Relaxed surfaces of Y6CN2 (C2/m)

Miller indices refer to the conventional cell with roughly a = 13.4 Å, b = 3.6 Å, c = 8.7 Å, beta = 108.1°. A slab's termination, or an adsorbate's site, needn't be the most stable one. Unless it was free, the lattice is the bulk crystal's, which may come from another functional.

A (10-1) slab (6 C, 12 N and 36 Y atoms), relaxed in r2SCAN+rVV10:
54
Lattice="3.5478 0 0 0 27.2825 0 0 0 28.8896" pbc="T T F"
Y 0 20.371 7.867
C 1.774 18.942 8.65
Y 1.774 23.114 9.114
Y 1.774 9.572 9.155
Y 0 17.401 9.225
N 0 21.693 9.85
N 0 8.143 9.888
Y 0 25.909 10.33
Y 0 12.356 10.358
Y 1.774 6.694 10.578
Y 1.774 20.155 10.709
N 1.774 10.883 11.026
N 1.774 24.438 11.072
Y 1.774 1.542 11.579
Y 1.774 15.185 11.775
Y 0 9.366 11.949
Y 0 22.971 11.942
C 0 0.048 12.282
C 0 13.62 12.363
Y 0 4.307 12.964
Y 0 17.87 13.124
Y 1.774 12.114 13.218
Y 1.774 25.776 13.178
N 1.774 2.813 13.649
N 1.774 16.412 13.864
Y 1.774 7.032 14.275
Y 0 1.309 14.438
Y 1.774 20.606 14.451
Y 0 14.884 14.615
N 0 5.503 15.025
N 0 19.102 15.241
Y 0 9.801 15.672
Y 0 23.422 15.711
Y 1.774 4.046 15.766
Y 1.774 17.609 15.926
C 1.774 8.295 16.527
C 1.774 21.867 16.608
Y 1.774 12.549 16.941
Y 1.774 26.227 16.948
Y 0 6.73 17.114
Y 0 20.373 17.311
N 0 24.76 17.817
N 0 11.032 17.864
Y 0 1.76 18.181
Y 0 15.222 18.312
Y 1.774 9.559 18.532
Y 1.774 23.289 18.559
N 1.774 0.222 19.04
N 1.774 13.773 19.002
Y 1.774 4.514 19.665
Y 0 12.344 19.735
Y 0 26.084 19.776
C 0 2.974 20.24
Y 1.774 1.545 21.023

A (40-1) slab (8 C, 16 N and 48 Y atoms), relaxed in r2SCAN+rVV10:
72
Lattice="3.5478 0 0 0 32.9032 0 0 0 28.5781" pbc="T T F"
Y 1.774 9.936 7.826
Y 0 26.387 7.826
Y 1.774 14.142 8.506
Y 0 30.593 8.506
N 1.774 12.011 8.642
N 0 28.463 8.642
Y 0 6.908 8.825
Y 1.774 23.359 8.825
C 0 9.265 9.278
C 1.774 25.717 9.278
Y 1.774 4.058 9.905
Y 0 20.509 9.905
Y 0 11.666 10.025
Y 1.774 28.117 10.025
N 1.774 6.369 10.39
N 0 22.821 10.39
Y 0 1.149 10.913
Y 1.774 17.601 10.913
Y 1.774 8.743 11.015
Y 0 25.195 11.015
N 0 3.58 11.441
N 1.774 20.031 11.441
Y 0 5.926 12.036
Y 1.774 22.378 12.036
Y 0 14.714 12.061
Y 1.774 31.166 12.061
C 1.774 0.684 12.52
C 0 17.135 12.52
Y 1.774 3.078 13.089
Y 0 19.529 13.089
Y 1.774 11.883 13.294
Y 0 28.335 13.294
N 1.774 14.257 13.699
N 0 30.708 13.699
Y 0 0.218 14.194
Y 1.774 16.67 14.194
Y 0 9.053 14.385
Y 1.774 25.505 14.385
N 0 11.466 14.879
N 1.774 27.918 14.879
Y 0 13.84 15.284
Y 1.774 30.291 15.284
Y 1.774 6.194 15.489
Y 0 22.645 15.489
C 1.774 8.588 16.058
C 0 25.039 16.058
Y 0 3.345 16.542
Y 1.774 11.009 16.517
Y 1.774 19.796 16.542
Y 0 27.46 16.517
N 0 5.691 17.137
N 1.774 22.143 17.137
Y 1.774 0.528 17.563
Y 0 16.98 17.563
Y 0 8.122 17.665
Y 1.774 24.573 17.665
N 1.774 2.902 18.189
N 0 19.354 18.189
Y 1.774 14.057 18.553
Y 0 30.509 18.553
Y 1.774 5.213 18.673
Y 0 21.665 18.673
C 0 0.006 19.3
C 1.774 16.458 19.3
Y 0 2.364 19.753
Y 1.774 18.815 19.753
N 0 13.711 19.936
N 1.774 30.163 19.936
Y 0 11.581 20.073
Y 1.774 28.033 20.073
Y 0 15.787 20.753
Y 1.774 32.239 20.753

A (20-3) slab (4 C, 8 N and 24 Y atoms, net moment 1 μB), relaxed in r2SCAN+rVV10 with the first 15 atoms held:
36
Lattice="3.5478 0 0 -1.7739 19.4293 0 0 0 28.3816" pbc="T T F"
C 0 14.524 11.83
Y 1.774 7.635 12.327
Y 1.774 12.874 12.259
N 0 5.993 12.743
Y 1.774 4.394 13.186
Y 0 18.571 13.299
N 1.774 16.972 13.741
Y 0 10.09 14.226
Y 0 15.33 14.157
C 1.774 8.44 14.654
Y 0 6.791 15.083
Y 0 1.551 15.151
N 0 19.338 15.567
Y 1.774 17.74 16.01
Y 1.774 12.487 16.123
Y 1.774 11.197 7.822
N 0 9.634 8.271
Y 1.774 8.104 8.652
Y 0 13.653 9.533
N 1.774 12.069 9.93
Y 0 5.182 10.495
Y 0 10.437 10.52
N 1.774 3.537 11.005
Y 0 2.027 11.344
Y 1.774 16.172 11.425
N 0 10.851 16.614
Y 1.774 9.231 16.953
Y 1.774 3.974 17.119
C 0 2.368 17.352
Y 1.774 0.767 17.898
Y 0 14.913 17.869
N 1.774 13.232 18.404
Y 0 11.674 18.823
Y 1.774 17.264 19.828
C 0 15.669 20.126
Y 1.774 14.103 20.606
